Relaxed structures from a DFT study of TiSi2 (Fddd); C54 structure, axes b < a < c, in shear on (011) along [01-1]

They can include metastable forms, forms that only their symmetry keeps from distorting, and reference structures, such as a clean host or a free molecule. Many lattices were held, and may come from another functional.

The crystal (TiSi2), relaxed in r2SCAN with its shear strain held at 1.4% and its other strains free:
{"group": "C2/c", "cell": {"a": 4.812, "b": 8.233, "c": 4.854, "beta": 119.23}, "sites": [["Si", "4e", 0, 0.0387, 0.75], ["Si", "4e", 0, 0.287, 0.25], ["Ti", "4e", 0, 0.3759, 0.75]]}

The crystal (TiSi2), relaxed in r2SCAN with its shear strain held at 3.5% and its other strains free:
{"group": "C2/c", "cell": {"a": 4.86, "b": 8.232, "c": 4.814, "beta": 119.16}, "sites": [["Si", "4e", 0, 0.0403, 0.75], ["Si", "4e", 0, 0.2861, 0.25], ["Ti", "4e", 0, 0.3774, 0.75]]}

The crystal (TiSi2), relaxed in r2SCAN with its shear strain held at 7% and its other strains free:
{"group": "C2/c", "cell": {"a": 4.947, "b": 8.238, "c": 4.753, "beta": 119.16}, "sites": [["Si", "4e", 0, 0.043, 0.75], ["Si", "4e", 0, 0.2849, 0.25], ["Ti", "4e", 0, 0.3797, 0.75]]}

The crystal (TiSi2), relaxed in r2SCAN with its shear strain held at 10.5% and its other strains free:
{"group": "C2/c", "cell": {"a": 5.042, "b": 8.251, "c": 4.701, "beta": 119.35}, "sites": [["Si", "4e", 0, 0.0454, 0.75], ["Si", "4e", 0, 0.284, 0.25], ["Ti", "4e", 0, 0.3816, 0.75]]}

The crystal (TiSi2), relaxed in r2SCAN with its shear strain held at 14% and its other strains free:
{"group": "C2/c", "cell": {"a": 5.148, "b": 8.265, "c": 4.662, "beta": 119.8}, "sites": [["Si", "4e", 0, 0.0477, 0.75], ["Si", "4e", 0, 0.2832, 0.25], ["Ti", "4e", 0, 0.3826, 0.75]]}

The crystal (TiSi2), relaxed in r2SCAN with its shear strain held at 17.5% and its other strains free:
{"group": "C2/c", "cell": {"a": 5.264, "b": 8.281, "c": 4.636, "beta": 120.43}, "sites": [["Si", "4e", 0, 0.05, 0.75], ["Si", "4e", 0, 0.2829, 0.25], ["Ti", "4e", 0, 0.3833, 0.75]]}

The crystal (TiSi2), relaxed in r2SCAN with its shear strain held at 21% and its other strains free:
{"group": "C2/c", "cell": {"a": 5.384, "b": 8.292, "c": 4.616, "beta": 121.07}, "sites": [["Si", "4e", 0, 0.0525, 0.75], ["Si", "4e", 0, 0.2823, 0.25], ["Ti", "4e", 0, 0.3843, 0.75]]}

The crystal (TiSi2), relaxed in r2SCAN with its shear strain held at 28% and its other strains free:
{"group": "C2/c", "cell": {"a": 5.636, "b": 8.29, "c": 4.593, "beta": 122.44}, "sites": [["Si", "4e", 0, 0.0587, 0.75], ["Si", "4e", 0, 0.2801, 0.25], ["Ti", "4e", 0, 0.386, 0.75]]}

The crystal (TiSi2), relaxed in r2SCAN with its shear strain held at 31.5% and its other strains free:
{"group": "C2/c", "cell": {"a": 5.77, "b": 8.289, "c": 4.596, "beta": 123.32}, "sites": [["Si", "4e", 0, 0.0617, 0.75], ["Si", "4e", 0, 0.2796, 0.25], ["Ti", "4e", 0, 0.386, 0.75]]}

The crystal (TiSi2), relaxed in r2SCAN with its shear strain held at 24.5% and its other strains free:
{"group": "C2/c", "cell": {"a": 5.508, "b": 8.294, "c": 4.6, "beta": 121.69}, "sites": [["Si", "4e", 0, 0.0555, 0.75], ["Si", "4e", 0, 0.2811, 0.25], ["Ti", "4e", 0, 0.3854, 0.75]]}

The crystal (TiSi2), relaxed in PBEsol with its shear strain held at 1.4% and its other strains free:
{"group": "C2/c", "cell": {"a": 4.794, "b": 8.183, "c": 4.843, "beta": 119.17}, "sites": [["Si", "4e", 0, 0.04, 0.75], ["Si", "4e", 0, 0.2882, 0.25], ["Ti", "4e", 0, 0.376, 0.75]]}

The crystal (TiSi2), relaxed in PBEsol with its shear strain held at 3.5% and its other strains free:
{"group": "C2/c", "cell": {"a": 4.842, "b": 8.18, "c": 4.803, "beta": 119.09}, "sites": [["Si", "4e", 0, 0.0417, 0.75], ["Si", "4e", 0, 0.2871, 0.25], ["Ti", "4e", 0, 0.3774, 0.75]]}

The crystal (TiSi2), relaxed in PBEsol with its shear strain held at 7% and its other strains free:
{"group": "C2/c", "cell": {"a": 4.928, "b": 8.182, "c": 4.742, "beta": 119.07}, "sites": [["Si", "4e", 0, 0.0445, 0.75], ["Si", "4e", 0, 0.2857, 0.25], ["Ti", "4e", 0, 0.3798, 0.75]]}

The crystal (TiSi2), relaxed in PBEsol with its shear strain held at 10.5% and its other strains free:
{"group": "C2/c", "cell": {"a": 5.022, "b": 8.19, "c": 4.689, "beta": 119.26}, "sites": [["Si", "4e", 0, 0.0471, 0.75], ["Si", "4e", 0, 0.2846, 0.25], ["Ti", "4e", 0, 0.3818, 0.75]]}

The crystal (TiSi2), relaxed in PBEsol with its shear strain held at 14% and its other strains free:
{"group": "C2/c", "cell": {"a": 5.126, "b": 8.199, "c": 4.648, "beta": 119.68}, "sites": [["Si", "4e", 0, 0.0495, 0.75], ["Si", "4e", 0, 0.2836, 0.25], ["Ti", "4e", 0, 0.383, 0.75]]}

The crystal (TiSi2), relaxed in PBEsol with its shear strain held at 17.5% and its other strains free:
{"group": "C2/c", "cell": {"a": 5.239, "b": 8.208, "c": 4.619, "beta": 120.28}, "sites": [["Si", "4e", 0, 0.0518, 0.75], ["Si", "4e", 0, 0.283, 0.25], ["Ti", "4e", 0, 0.384, 0.75]]}

The crystal (TiSi2), relaxed in PBEsol with its shear strain held at 21% and its other strains free:
{"group": "C2/c", "cell": {"a": 5.358, "b": 8.213, "c": 4.598, "beta": 120.9}, "sites": [["Si", "4e", 0, 0.0545, 0.75], ["Si", "4e", 0, 0.2821, 0.25], ["Ti", "4e", 0, 0.3851, 0.75]]}

The crystal (TiSi2), relaxed in PBEsol with its shear strain held at 28% and its other strains free:
{"group": "C2/c", "cell": {"a": 5.606, "b": 8.2, "c": 4.57, "beta": 122.23}, "sites": [["Si", "4e", 0, 0.0606, 0.75], ["Si", "4e", 0, 0.2791, 0.25], ["Ti", "4e", 0, 0.387, 0.75]]}

The crystal (TiSi2), relaxed in PBEsol with its shear strain held at 31.5% and its other strains free:
{"group": "C2/c", "cell": {"a": 5.736, "b": 8.195, "c": 4.569, "beta": 123.1}, "sites": [["Si", "4e", 0, 0.0633, 0.75], ["Si", "4e", 0, 0.278, 0.25], ["Ti", "4e", 0, 0.3873, 0.75]]}

The crystal (TiSi2), relaxed in PBEsol with its shear strain held at 24.5% and its other strains free:
{"group": "C2/c", "cell": {"a": 5.479, "b": 8.209, "c": 4.579, "beta": 121.5}, "sites": [["Si", "4e", 0, 0.0575, 0.75], ["Si", "4e", 0, 0.2806, 0.25], ["Ti", "4e", 0, 0.3864, 0.75]]}

The crystal (TiSi2), relaxed in RPBE with its shear strain held at 1.4% and its other strains free:
{"group": "C2/c", "cell": {"a": 4.865, "b": 8.317, "c": 4.905, "beta": 119.25}, "sites": [["Si", "4e", 0, 0.0387, 0.75], ["Si", "4e", 0, 0.2871, 0.25], ["Ti", "4e", 0, 0.3759, 0.75]]}

The crystal (TiSi2), relaxed in RPBE with its shear strain held at 3.5% and its other strains free:
{"group": "C2/c", "cell": {"a": 4.914, "b": 8.315, "c": 4.864, "beta": 119.18}, "sites": [["Si", "4e", 0, 0.0403, 0.75], ["Si", "4e", 0, 0.2862, 0.25], ["Ti", "4e", 0, 0.3773, 0.75]]}

The crystal (TiSi2), relaxed in RPBE with its shear strain held at 7% and its other strains free:
{"group": "C2/c", "cell": {"a": 5.002, "b": 8.319, "c": 4.804, "beta": 119.2}, "sites": [["Si", "4e", 0, 0.043, 0.75], ["Si", "4e", 0, 0.285, 0.25], ["Ti", "4e", 0, 0.3797, 0.75]]}

The crystal (TiSi2), relaxed in RPBE with its shear strain held at 10.5% and its other strains free:
{"group": "C2/c", "cell": {"a": 5.099, "b": 8.329, "c": 4.752, "beta": 119.4}, "sites": [["Si", "4e", 0, 0.0454, 0.75], ["Si", "4e", 0, 0.2842, 0.25], ["Ti", "4e", 0, 0.3815, 0.75]]}

The crystal (TiSi2), relaxed in RPBE with its shear strain held at 14% and its other strains free:
{"group": "C2/c", "cell": {"a": 5.205, "b": 8.343, "c": 4.712, "beta": 119.84}, "sites": [["Si", "4e", 0, 0.0477, 0.75], ["Si", "4e", 0, 0.2835, 0.25], ["Ti", "4e", 0, 0.3826, 0.75]]}

The crystal (TiSi2), relaxed in RPBE with its shear strain held at 17.5% and its other strains free:
{"group": "C2/c", "cell": {"a": 5.323, "b": 8.352, "c": 4.686, "beta": 120.47}, "sites": [["Si", "4e", 0, 0.0501, 0.75], ["Si", "4e", 0, 0.2828, 0.25], ["Ti", "4e", 0, 0.3834, 0.75]]}

The crystal (TiSi2), relaxed in RPBE with its shear strain held at 21% and its other strains free:
{"group": "C2/c", "cell": {"a": 5.445, "b": 8.357, "c": 4.666, "beta": 121.08}, "sites": [["Si", "4e", 0, 0.0527, 0.75], ["Si", "4e", 0, 0.2821, 0.25], ["Ti", "4e", 0, 0.3844, 0.75]]}

The crystal (TiSi2), relaxed in RPBE with its shear strain held at 28% and its other strains free:
{"group": "C2/c", "cell": {"a": 5.699, "b": 8.347, "c": 4.643, "beta": 122.47}, "sites": [["Si", "4e", 0, 0.0588, 0.75], ["Si", "4e", 0, 0.2794, 0.25], ["Ti", "4e", 0, 0.386, 0.75]]}

The crystal (TiSi2), relaxed in RPBE with its shear strain held at 31.5% and its other strains free:
{"group": "C2/c", "cell": {"a": 5.833, "b": 8.34, "c": 4.644, "beta": 123.35}, "sites": [["Si", "4e", 0, 0.0615, 0.75], ["Si", "4e", 0, 0.2787, 0.25], ["Ti", "4e", 0, 0.386, 0.75]]}

The crystal (TiSi2), relaxed in RPBE with its shear strain held at 24.5% and its other strains free:
{"group": "C2/c", "cell": {"a": 5.569, "b": 8.355, "c": 4.65, "beta": 121.71}, "sites": [["Si", "4e", 0, 0.0556, 0.75], ["Si", "4e", 0, 0.2807, 0.25], ["Ti", "4e", 0, 0.3855, 0.75]]}
